Relaxed surfaces of CdRhO3 (R-3)

Miller indices refer to the conventional cell with roughly a = 5.3 Å, c = 14.8 Å. A slab's termination, or an adsorbate's site, needn't be the most stable one. Unless it was free, the lattice is the bulk crystal's, which may come from another functional.

A (0001) slab (4 Cd, 12 O and 4 Rh atoms, net moment 3.8 μB), relaxed in r2SCAN:
20
Lattice="5.3205 0 0 -2.6602 4.6077 0 0 0 23.2532" pbc="T T F"
Cd 0 0 7.735
O 2.084 0.026 8.01
O 4.256 1.792 8.01
O 1.641 2.79 8.01
Rh 0 3.072 9.064
Rh 2.66 1.536 9.15
O 0.93 1.703 10.196
O -1.651 2.951 10.196
O 0.721 4.562 10.196
Cd 0 0 11.235
Cd 0 3.072 12.018
O 1.651 0.121 13.058
O 4.39 1.369 13.058
O 1.94 3.118 13.058
Rh 2.66 1.536 14.103
Rh 0 0 14.189
O 3.68 0.282 15.243
O 1.064 1.28 15.243
O 3.237 3.046 15.243
Cd 0 3.072 15.518

A (0001) slab with O added as an adsorbate (12 Cd, 37 O and 12 Rh atoms, net moment 11.4 μB), relaxed in r2SCAN with the first 30 atoms held:
61
Lattice="0 9.2154 0 -7.9807 4.6077 0 0 0 23.2532" pbc="T T F"
Cd 0 0 6.485
Cd -2.66 4.608 6.485
Cd -5.32 9.215 6.485
O -1.064 1.792 6.76
O -3.68 2.79 6.76
O -5.897 4.634 6.76
O -0.577 4.634 6.76
O -3.725 6.399 6.76
O -6.34 7.398 6.76
O -1.019 7.398 6.76
O -3.237 9.241 6.76
O -6.385 11.007 6.76
Rh -5.32 3.072 7.814
Rh 0 3.072 7.814
Rh -2.66 7.679 7.814
Rh -2.66 1.536 7.9
Rh -5.32 6.144 7.9
Rh 0 6.144 7.9
O -1.651 2.951 8.946
O -4.6 4.562 8.946
O -7.051 6.31 8.946
O -1.73 6.31 8.946
O -4.311 7.559 8.946
O -7.26 9.17 8.946
O -1.94 9.17 8.946
O -4.39 10.918 8.946
O -6.971 12.166 8.946
Cd 0 0 9.985
Cd -2.66 4.608 9.985
Cd -5.32 9.215 9.985
Cd -5.319 3.083 10.767
Cd -7.963 7.672 10.832
Cd -2.651 7.698 10.779
O -0.957 1.322 11.733
O -5.967 7.759 11.74
O -3.364 3.126 11.789
O -6.321 4.736 11.827
O -1.003 4.758 11.817
O -3.551 5.974 11.817
O -0.711 7.703 11.842
O -3.672 9.383 11.785
O -6.236 10.601 11.817
Rh -2.649 1.535 12.836
Rh -5.278 6.173 12.83
Rh -5.293 9.229 12.933
Rh -0.017 9.212 12.932
Rh -7.958 10.727 12.888
Rh -2.632 4.585 12.953
O -7.006 6.079 13.851
O -4.652 7.675 13.924
O -1.677 9.455 13.938
O -2.019 3.036 13.95
O -4.277 4.913 14.002
O -6.943 9.469 13.973
O -4.243 10.525 13.997
O -7.419 12.268 14.032
O -1.531 5.78 14.113
Cd -5.328 3.101 14.219
Cd -2.577 7.584 14.317
Cd -0.148 3.362 14.887
O -6.999 6.157 15.266

A (0001) slab with O added as an adsorbate (12 Cd, 37 O and 12 Rh atoms, net moment 11.7 μB), relaxed in r2SCAN with the first 30 atoms held:
61
Lattice="0 9.2154 0 -7.9807 4.6077 0 0 0 23.2532" pbc="T T F"
Cd 0 0 6.485
Cd -2.66 4.608 6.485
Cd -5.32 9.215 6.485
O -1.064 1.792 6.76
O -3.68 2.79 6.76
O -5.897 4.634 6.76
O -0.577 4.634 6.76
O -3.725 6.399 6.76
O -6.34 7.398 6.76
O -1.019 7.398 6.76
O -3.237 9.241 6.76
O -6.385 11.007 6.76
Rh -5.32 3.072 7.814
Rh 0 3.072 7.814
Rh -2.66 7.679 7.814
Rh -2.66 1.536 7.9
Rh -5.32 6.144 7.9
Rh 0 6.144 7.9
O -1.651 2.951 8.946
O -4.6 4.562 8.946
O -7.051 6.31 8.946
O -1.73 6.31 8.946
O -4.311 7.559 8.946
O -7.26 9.17 8.946
O -1.94 9.17 8.946
O -4.39 10.918 8.946
O -6.971 12.166 8.946
Cd 0 0 9.985
Cd -2.66 4.608 9.985
Cd -5.32 9.215 9.985
Cd -2.72 7.648 10.797
Cd -7.88 7.66 10.781
Cd -5.337 12.251 10.822
O -3.298 3.076 11.665
O -6.297 10.484 11.736
O -0.935 1.355 11.781
O -6.393 4.721 11.756
O -0.999 4.68 11.786
O -3.612 5.908 11.808
O -0.767 7.691 11.819
O -3.719 9.321 11.806
O -6.064 7.67 12.088
Rh -2.664 1.554 12.806
Rh -0.054 6.095 12.848
Rh -2.655 4.502 12.904
Rh -5.304 5.993 12.924
Rh -0.062 9.194 12.931
Rh -5.312 9.284 13.023
O -1.98 2.993 13.931
O -4.329 4.554 13.855
O -4.282 10.727 13.872
O -1.599 5.727 14.032
O -1.673 9.534 14.009
O -6.917 5.746 14.061
O -6.967 9.566 14.061
O -7.627 12.232 14.089
Cd -7.858 7.645 14.171
O -4.478 6.911 14.423
Cd -2.281 7.625 14.497
O -4.568 8.311 14.517
Cd -5.605 12.234 14.494

A (0001) slab (12 Cd, 36 O and 12 Rh atoms, net moment 11.5 μB), relaxed in r2SCAN with the first 30 atoms held:
60
Lattice="0 9.2154 0 -7.9807 4.6077 0 0 0 23.2532" pbc="T T F"
Cd 0 0 6.485
Cd -2.66 4.608 6.485
Cd -5.32 9.215 6.485
O -1.064 1.792 6.76
O -3.68 2.79 6.76
O -5.897 4.634 6.76
O -0.577 4.634 6.76
O -3.725 6.399 6.76
O -6.34 7.398 6.76
O -1.019 7.398 6.76
O -3.237 9.241 6.76
O -6.385 11.007 6.76
Rh -5.32 3.072 7.814
Rh 0 3.072 7.814
Rh -2.66 7.679 7.814
Rh -2.66 1.536 7.9
Rh -5.32 6.144 7.9
Rh 0 6.144 7.9
O -1.651 2.951 8.946
O -4.6 4.562 8.946
O -7.051 6.31 8.946
O -1.73 6.31 8.946
O -4.311 7.559 8.946
O -7.26 9.17 8.946
O -1.94 9.17 8.946
O -4.39 10.918 8.946
O -6.971 12.166 8.946
Cd 0 0 9.985
Cd -2.66 4.608 9.985
Cd -5.32 9.215 9.985
Cd -5.321 3.071 10.767
Cd -0.002 3.071 10.765
Cd -2.662 7.679 10.767
O -0.932 1.368 11.807
O -3.38 3.12 11.806
O -6.333 4.729 11.806
O -1.011 4.729 11.807
O -3.593 5.98 11.813
O -6.042 7.726 11.805
O -0.725 7.724 11.811
O -3.669 9.336 11.81
O -6.252 10.583 11.807
Rh -2.66 1.535 12.854
Rh -2.663 4.608 12.939
Rh -5.322 6.145 12.853
Rh -0.002 6.143 12.853
Rh -5.322 9.216 12.938
Rh -0.002 9.215 12.938
O -2.086 3.044 13.991
O -4.303 4.889 13.994
O -6.918 5.89 13.988
O -1.596 5.885 13.995
O -4.747 7.654 13.994
O -6.963 9.497 13.992
O -1.64 9.498 13.997
O -4.257 10.493 13.994
O -7.405 12.261 13.992
Cd -0.002 3.073 14.264
Cd -2.661 7.679 14.266
Cd -5.321 12.285 14.266

A (0001) slab with O2H added as an adsorbate (12 Cd, 1 H, 38 O and 12 Rh atoms, net moment 9.5 μB), relaxed in r2SCAN with the first 30 atoms held:
63
Lattice="0 9.2154 0 -7.9807 4.6077 0 0 0 23.2532" pbc="T T F"
Cd 0 0 6.485
Cd -2.66 4.608 6.485
Cd -5.32 9.215 6.485
O -1.064 1.792 6.76
O -3.68 2.79 6.76
O -5.897 4.634 6.76
O -0.577 4.634 6.76
O -3.725 6.399 6.76
O -6.34 7.398 6.76
O -1.019 7.398 6.76
O -3.237 9.241 6.76
O -6.385 11.007 6.76
Rh -5.32 3.072 7.814
Rh 0 3.072 7.814
Rh -2.66 7.679 7.814
Rh -2.66 1.536 7.9
Rh -5.32 6.144 7.9
Rh 0 6.144 7.9
O -1.651 2.951 8.946
O -4.6 4.562 8.946
O -7.051 6.31 8.946
O -1.73 6.31 8.946
O -4.311 7.559 8.946
O -7.26 9.17 8.946
O -1.94 9.17 8.946
O -4.39 10.918 8.946
O -6.971 12.166 8.946
Cd 0 0 9.985
Cd -2.66 4.608 9.985
Cd -5.32 9.215 9.985
Cd -0.006 3.061 10.813
Cd -2.664 7.671 10.757
Cd -5.325 12.284 10.768
O -0.953 1.315 11.774
O -3.363 3.101 11.775
O -6.361 4.731 11.786
O -1.03 4.755 11.776
O -6.016 7.731 11.785
O -3.668 9.311 11.834
O -6.256 10.572 11.774
O -3.581 6.002 11.883
O -0.761 7.71 11.866
Rh -2.657 1.552 12.831
Rh -7.965 4.616 12.942
Rh -2.641 4.58 12.947
Rh -0.005 6.132 12.853
Rh -5.351 6.163 12.866
Rh -5.326 9.221 12.934
O -1.98 3.022 13.917
O -6.981 5.974 13.924
O -6.979 9.464 13.93
O -4.293 4.907 14.021
O -4.261 10.518 13.977
O -7.4 12.258 14.001
O -1.547 5.81 14.059
O -4.823 7.673 14.053
O -1.708 9.4 14.085
Cd -5.319 3.095 14.227
Cd -2.759 7.488 14.232
Cd -7.936 7.765 14.709
H -1.544 9.823 14.954
O -1.192 1.233 16.658
O -0.516 2.295 16.761

A (0001) slab with O2H added as an adsorbate (12 Cd, 1 H, 38 O and 12 Rh atoms, net moment 12.6 μB), relaxed in r2SCAN with the first 30 atoms held:
63
Lattice="0 9.2154 0 -7.9807 4.6077 0 0 0 23.2532" pbc="T T F"
Cd 0 0 6.485
Cd -2.66 4.608 6.485
Cd -5.32 9.215 6.485
O -1.064 1.792 6.76
O -3.68 2.79 6.76
O -5.897 4.634 6.76
O -0.577 4.634 6.76
O -3.725 6.399 6.76
O -6.34 7.398 6.76
O -1.019 7.398 6.76
O -3.237 9.241 6.76
O -6.385 11.007 6.76
Rh -5.32 3.072 7.814
Rh 0 3.072 7.814
Rh -2.66 7.679 7.814
Rh -2.66 1.536 7.9
Rh -5.32 6.144 7.9
Rh 0 6.144 7.9
O -1.651 2.951 8.946
O -4.6 4.562 8.946
O -7.051 6.31 8.946
O -1.73 6.31 8.946
O -4.311 7.559 8.946
O -7.26 9.17 8.946
O -1.94 9.17 8.946
O -4.39 10.918 8.946
O -6.971 12.166 8.946
Cd 0 0 9.985
Cd -2.66 4.608 9.985
Cd -5.32 9.215 9.985
Cd -7.974 7.68 10.804
Cd -2.655 7.679 10.759
Cd -5.322 12.283 10.765
O -0.947 1.345 11.783
O -3.377 3.118 11.775
O -6.332 4.749 11.777
O -1.03 4.743 11.79
O -3.578 5.985 11.823
O -5.997 7.731 11.782
O -6.245 10.559 11.789
O -0.744 7.721 11.875
O -3.648 9.311 11.855
Rh -5.341 6.136 12.829
Rh -2.657 1.538 12.851
Rh -7.974 4.638 12.947
Rh -2.67 4.598 12.932
Rh -0.007 6.108 12.867
Rh -5.343 9.225 12.941
O -2.068 3.046 13.942
O -6.944 5.972 13.934
O -7.003 9.413 13.94
O -4.325 4.872 13.973
O -1.584 5.812 14.046
O -4.264 10.501 13.995
O -7.434 12.26 14.024
O -4.63 7.642 14.082
O -1.608 9.576 14.053
Cd -2.448 7.69 14.249
Cd -5.352 12.278 14.232
Cd -0.1 3.066 14.667
H -5.081 7.571 14.95
O -7.035 7.634 16.731
O -5.781 7.559 16.656
